Relaxed surfaces of Sc2Fe3Ga4 (Fmmm)

Miller indices refer to the conventional cell with roughly a = 5.1 Å, b = 8.7 Å, c = 12.5 Å. A slab's termination, or an adsorbate's site, needn't be the most stable one. Unless it was free, the lattice is the bulk crystal's, which may come from another functional.

A (001) slab (6 Fe, 8 Ga and 4 Sc atoms, net moment 10.5 μB), relaxed in r2SCAN:
18
Lattice="5.0357 0 0 -2.4689 4.389 0 0 0 25.3206" pbc="T T F"
Ga 3.793 0.727 7.429
Ga -1.226 3.662 7.429
Sc 1.283 2.194 7.963
Fe 0 0 9.533
Fe 2.518 0 9.527
Fe -1.234 2.194 9.527
Sc 1.283 2.194 11.047
Ga 3.771 0.74 11.604
Ga -1.204 3.649 11.604
Ga 2.548 1.455 13.717
Ga 0.019 2.934 13.717
Sc 0 0 14.273
Fe 2.518 0 15.793
Fe -1.234 2.194 15.793
Fe 1.283 2.194 15.787
Sc 0 0 17.358
Ga 2.527 1.467 17.891
Ga 0.04 2.922 17.891
